Relaxed structures: P42/mnm IrO2(110) on Fddd Ag2SO4(111)

4 cells of IrO2(110) on 2 of Ag2SO4(111), with [1-11] along [10-1]; the film is strained by +4.5% and −5.0% in the plane and +1.0% along its normal. The learned potential PET-MAD placed the film on the substrate, for up to three pairs of terminations. DFT then relaxed up to 6 Å on each side of the interface, with the rest of the substrate held and the rest of the film rigid, and the same atoms of each slab alone.

The interface (32 Ag, 32 Ir, 128 O and 16 S atoms), relaxed in r2SCAN+rVV10:
208
Lattice="1.4271 6.7893 0 -11.6821 0 0 0 0 44.8" pbc="T T F"
O -6.104 0.967 6.931
O -0.263 0.967 6.931
Ag -10.055 2.108 6.981
Ag -4.214 2.108 6.981
O -7.825 2.684 7.189
O -1.985 2.684 7.189
S -7.182 1.468 7.794
S -1.341 1.468 7.794
Ag -7.156 4.85 7.829
Ag -1.315 4.85 7.829
O -8.247 0.432 7.938
O -2.406 0.432 7.938
O -10.643 4.238 7.862
O -4.802 4.238 7.862
O -6.645 1.824 9.148
O -0.804 1.824 9.148
O -9.048 5.598 9.098
O -3.207 5.598 9.098
S -10.145 4.608 9.201
S -4.304 4.608 9.201
Ag -10.001 1.051 9.608
Ag -4.16 1.051 9.608
O -9.606 3.402 9.915
O -3.765 3.402 9.915
O -5.427 5.173 10
O 0.414 5.173 10
Ag -7.253 3.867 10.602
Ag -1.412 3.867 10.602
Ag -7.352 0.468 11.036
Ag -1.511 0.468 11.036
O -10.658 1.08 11.887
O -4.817 1.08 11.887
O -7.723 5.957 12.05
O -1.882 5.957 12.05
Ag -10.214 3.375 12.33
Ag -4.373 3.375 12.33
O -7.738 2.416 12.419
O -1.897 2.416 12.419
O -10.066 5.732 12.617
O -4.225 5.732 12.617
S -8.894 6.642 12.65
S -3.053 6.642 12.65
S -7.401 2.783 13.817
S -1.56 2.783 13.817
O -6.229 3.694 13.851
O -0.388 3.694 13.851
O -9.984 0.22 14.048
O -4.143 0.22 14.048
Ag -6.081 6.051 14.137
Ag -0.24 6.051 14.137
O -8.572 3.468 14.417
O -2.731 3.468 14.417
O -7.064 1.556 14.58
O -1.223 1.556 14.58
Ag -10.428 2.192 15.303
Ag -4.587 2.192 15.303
Ag -8.721 5.378 15.828
Ag -2.88 5.378 15.828
O -6.245 6.014 16.552
O -0.404 6.014 16.552
O -10.577 4.101 16.714
O -4.736 4.101 16.714
Ag -7.228 1.519 16.994
Ag -1.387 1.519 16.994
O -10.592 0.56 17.083
O -4.751 0.56 17.083
O -7.079 3.876 17.28
O -1.238 3.876 17.28
S -5.907 4.786 17.315
S -0.066 4.786 17.315
S -10.255 0.928 18.481
S -4.414 0.928 18.481
O -9.083 1.838 18.515
O -3.242 1.838 18.515
O -5.57 5.154 18.712
O 0.271 5.154 18.712
Ag -8.935 4.195 18.801
Ag -3.094 4.195 18.801
O -5.585 1.613 19.081
O 0.255 1.613 19.081
O -8.474 6.478 19.228
O -2.652 6.496 19.264
Ag -7.334 0.158 19.965
Ag -1.734 0.46 19.974
Ag 0.432 3.533 20.518
Ag -5.631 3.595 20.572
O -8.213 3.912 21.145
O -3.03 4.338 21.29
O 0.922 5.817 21.316
O -7.164 1.755 21.445
O -9.592 1.952 21.645
O -1.554 2.419 21.571
Ag -8.148 6.315 21.599
O -3.991 2.184 21.778
S -8.284 2.626 21.921
Ag -2.848 6.629 21.86
S -2.808 3.065 22.034
S 0.64 5.842 22.78
O -5.961 5.196 23.006
O -0.766 6.178 23.046
O -10.706 4.492 23.32
O -11.528 0.034 23.418
O -8.114 2.869 23.353
Ag 0.324 2.289 23.507
O -2.769 3.301 23.501
O -5.921 0.213 23.705
Ag -5.545 2.665 23.759
Ag -8.372 5.118 24.097
S -5.391 5.948 24.143
Ag -1.347 4.4 24.654
O -6.59 6.515 24.916
O -4.638 4.943 24.994
O -3.865 0.643 25.824
O -6.414 2.323 25.819
O -9.06 3.942 25.825
O 0.026 5.634 25.786
O -1.288 1.315 26.898
O -8.989 6.386 26.863
Ir -10.961 1.464 27.048
Ir -5.121 1.506 27.034
O -8.956 1.651 26.984
O -3.865 3.023 26.951
Ir -7.712 3.17 27.03
Ir -1.854 3.199 27.037
O 0.149 3.345 27.036
Ir -10.292 4.859 27.025
Ir -6.945 6.573 27.016
Ir -1.16 6.613 27.03
O -6.44 4.689 27.052
Ir -4.441 4.897 27.055
O -2.431 5.088 27.062
O -4.953 6.779 27.124
O -3.837 0.689 28.291
O -6.41 2.355 28.285
O -8.981 4.044 28.276
O 0.133 5.753 28.271
O -11.023 1.438 28.972
O -1.931 3.098 28.983
O -4.433 4.856 28.984
O -7.041 6.553 28.957
O -5.879 0.448 30.21
Ir -9.715 0.624 30.211
Ir -3.87 0.63 30.221
O -1.868 0.805 30.233
O -8.442 2.141 30.199
Ir -6.436 2.327 30.22
Ir -0.601 2.325 30.215
O -4.433 2.507 30.242
O 0.676 3.838 30.193
Ir -9 4.023 30.214
Ir -3.162 4.021 30.22
O -6.997 4.203 30.232
O -1.886 5.536 30.201
Ir -5.728 5.719 30.208
Ir 0.12 5.72 30.212
O -9.561 5.9 30.222
O -10.997 1.476 31.459
O -1.879 3.173 31.459
O -4.443 4.87 31.459
O -7.007 6.568 31.459
O -3.873 0.632 32.169
O -6.437 2.329 32.169
O -9.001 4.027 32.169
O 0.118 5.724 32.169
O -1.326 1.3 33.442
Ir -10.995 1.483 33.42
Ir -5.154 1.482 33.416
O -8.984 1.662 33.406
O -3.89 2.998 33.442
Ir -7.718 3.179 33.416
Ir -1.877 3.18 33.42
O 0.135 3.359 33.406
O -6.454 4.695 33.442
Ir -10.282 4.876 33.416
Ir -4.441 4.878 33.42
O -2.429 5.056 33.406
O -9.017 6.392 33.442
Ir -7.005 6.575 33.42
Ir -1.163 6.574 33.416
O -4.993 6.754 33.406
O -3.893 0.604 34.643
O -6.456 2.301 34.643
O -9.02 3.999 34.643
O 0.098 5.696 34.643
O -10.979 1.517 35.368
O -1.861 3.214 35.368
O -4.425 4.911 35.368
O -6.988 6.609 35.368
Ir -3.853 0.675 36.553
Ir -6.416 2.372 36.553
Ir -8.98 4.069 36.553
Ir 0.138 5.767 36.553
O -5.856 0.499 36.704
Ir -9.692 0.675 36.656
O -1.847 0.848 36.687
O -8.42 2.197 36.704
Ir -0.574 2.373 36.656
O -4.411 2.545 36.687
O 0.699 3.894 36.704
Ir -3.138 4.07 36.656
O -6.974 4.242 36.687
O -1.865 5.591 36.704
Ir -5.702 5.767 36.656
O -9.538 5.939 36.687
O -10.982 1.513 37.834
O -1.863 3.21 37.834
O -4.427 4.907 37.834
O -6.991 6.605 37.834

The strained slab of P42/mnm IrO2(110) alone (32 Ir and 64 O atoms), relaxed in r2SCAN+rVV10:
96
Lattice="1.4271 6.7893 0 -11.6821 0 0 0 0 25.6" pbc="T T F"
O -3.858 0.645 6.786
O -6.422 2.342 6.787
O -8.986 4.04 6.787
O 0.132 5.737 6.787
O -1.302 1.323 7.95
O -3.866 3.021 7.949
O -6.43 4.718 7.95
O -8.994 6.415 7.95
Ir -5.136 1.501 7.978
O -8.971 1.675 7.969
Ir -7.7 3.199 7.978
O 0.147 3.372 7.969
Ir -10.263 4.896 7.978
O -2.416 5.069 7.969
Ir -1.145 6.593 7.978
O -4.98 6.767 7.969
Ir -10.976 1.501 8.065
Ir -1.858 3.198 8.065
Ir -4.422 4.896 8.065
Ir -6.986 6.593 8.065
O -3.862 0.642 9.246
O -6.425 2.339 9.246
O -8.989 4.037 9.246
O 0.129 5.734 9.246
O -11.026 1.425 9.968
O -1.908 3.122 9.968
O -4.471 4.82 9.968
O -7.035 6.517 9.968
O -5.881 0.431 11.177
Ir -9.719 0.614 11.203
Ir -3.875 0.615 11.191
O -1.872 0.794 11.206
O -8.445 2.128 11.177
Ir -6.439 2.313 11.191
Ir -0.6 2.312 11.203
O -4.436 2.492 11.206
O 0.673 3.826 11.177
Ir -9.003 4.01 11.191
Ir -3.164 4.009 11.203
O -7 4.189 11.206
O -1.891 5.523 11.177
Ir -5.728 5.706 11.203
Ir 0.115 5.707 11.191
O -9.563 5.886 11.206
O -11 1.462 12.446
O -1.881 3.159 12.446
O -4.445 4.857 12.446
O -7.009 6.554 12.446
O -3.875 0.619 13.155
O -6.439 2.316 13.155
O -9.003 4.013 13.155
O 0.115 5.71 13.155
O -1.328 1.287 14.428
Ir -10.998 1.47 14.407
Ir -5.157 1.468 14.403
O -8.986 1.648 14.392
O -3.892 2.984 14.428
Ir -7.72 3.166 14.403
Ir -1.879 3.167 14.407
O 0.132 3.346 14.392
O -6.456 4.681 14.428
Ir -10.284 4.863 14.403
Ir -4.443 4.864 14.407
O -2.432 5.043 14.392
O -9.02 6.379 14.428
Ir -7.007 6.562 14.407
Ir -1.166 6.56 14.403
O -4.995 6.74 14.392
O -3.895 0.59 15.63
O -6.458 2.288 15.63
O -9.022 3.985 15.63
O 0.096 5.682 15.63
O -10.981 1.503 16.355
O -1.863 3.2 16.355
O -4.427 4.898 16.355
O -6.991 6.595 16.355
Ir -3.855 0.661 17.539
Ir -6.418 2.358 17.539
Ir -8.982 4.056 17.539
Ir 0.136 5.753 17.539
Ir -9.695 0.662 17.642
Ir -0.576 2.359 17.642
Ir -3.14 4.056 17.642
Ir -5.704 5.754 17.642
O -5.858 0.486 17.691
O -1.849 0.834 17.673
O -8.422 2.183 17.691
O -4.413 2.531 17.673
O 0.696 3.881 17.691
O -6.977 4.229 17.673
O -1.868 5.578 17.691
O -9.54 5.926 17.673
O -10.984 1.499 18.82
O -1.866 3.197 18.82
O -4.429 4.894 18.82
O -6.993 6.591 18.82
